Relaxed crystal structures

MgSiO3 (Cmcm), relaxed in r2SCAN:
{"group": "Cmcm", "cell": {"a": 2.684, "b": 9.093, "c": 6.656}, "sites": [["Mg", "4c", 0, 0.26, 0.25], ["Si", "4a", 0, 0, 0], ["O", "4c", 0, 0.9273, 0.25], ["O", "8f", 0, 0.6261, 0.4443]]}

MgSiO3 (P63/mmc), relaxed in r2SCAN:
{"group": "P6_3/mmc", "cell": {"a": 3.133, "c": 10.92}, "sites": [["Mg", "2a", 0, 0, 0], ["Si", "2c", "1/3", "2/3", 0.25], ["O", "2b", 0, 0, 0.25], ["O", "4f", "1/3", "2/3", 0.0983]]}

MgSiO3 (P63/mmc), no spin, relaxed in r2SCAN:
{"group": "P6_3/mmc", "cell": {"a": 3.133, "c": 10.92}, "sites": [["Mg", "2a", 0, 0, 0], ["Si", "2c", "1/3", "2/3", 0.25], ["O", "2b", 0, 0, 0.25], ["O", "4f", "1/3", "2/3", 0.0983]]}

MgSiO3 (R32), relaxed in r2SCAN:
{"group": "R32", "cell": {"a": 4.84, "c": 12.774}, "sites": [["Si", "6c", 0, 0, 0.0982], ["Mg", "6c", 0, 0, 0.3936], ["O", "9d", 0.2736, 0, 0], ["O", "9e", 0.651, 0, 0.5]]}

MgSiO3 (Cc), relaxed in r2SCAN:
{"group": "Cc", "cell": {"a": 9.847, "b": 5.693, "c": 4.86, "beta": 96.49}, "sites": [["Mg", "4a", 0.174, 0.3394, 0.01], ["Si", "4a", 0.0043, 0.1534, 0.4605], ["O", "4a", 0.1071, 0.3525, 0.3731], ["O", "4a", 0.8475, 0.1991, 0.3947], ["O", "4a", 0.0512, 0.0922, 0.7969]]}

MgSiO3 (C2/m), relaxed in r2SCAN:
{"group": "C2/m", "cell": {"a": 10.656, "b": 2.79, "c": 6.326, "beta": 104.94}, "sites": [["Mg", "4i", 0.1199, 0, 0.8279], ["Si", "4i", 0.3398, 0, 0.6696], ["O", "4i", 0.2036, 0, 0.1638], ["O", "4i", 0.4951, 0, 0.7726], ["O", "4i", 0.1653, 0, 0.5236]]}

MgSnO3 (C2/m), no spin, relaxed in r2SCAN:
{"group": "C2/m", "cell": {"a": 12.699, "b": 3.214, "c": 6.224, "beta": 105.34}, "sites": [["Mg", "4i", 0.0929, 0, 0.7936], ["Sn", "4i", 0.3476, 0, 0.6893], ["O", "4i", 0.1684, 0, 0.1157], ["O", "4i", 0.5072, 0, 0.7476], ["O", "4i", 0.1746, 0, 0.5557]]}

MgSiO3 (Pnma), relaxed in r2SCAN:
{"group": "Pnma", "cell": {"a": 6.327, "b": 2.712, "c": 9.979}, "sites": [["Mg", "4c", 0.4452, 0.25, 0.8012], ["Si", "4c", 0.1859, 0.25, 0.0377], ["O", "4c", 0.3079, 0.25, 0.1886], ["O", "4c", 0.1794, 0.25, 0.4603], ["O", "4c", -0.0106, 0.25, 0.9042]]}
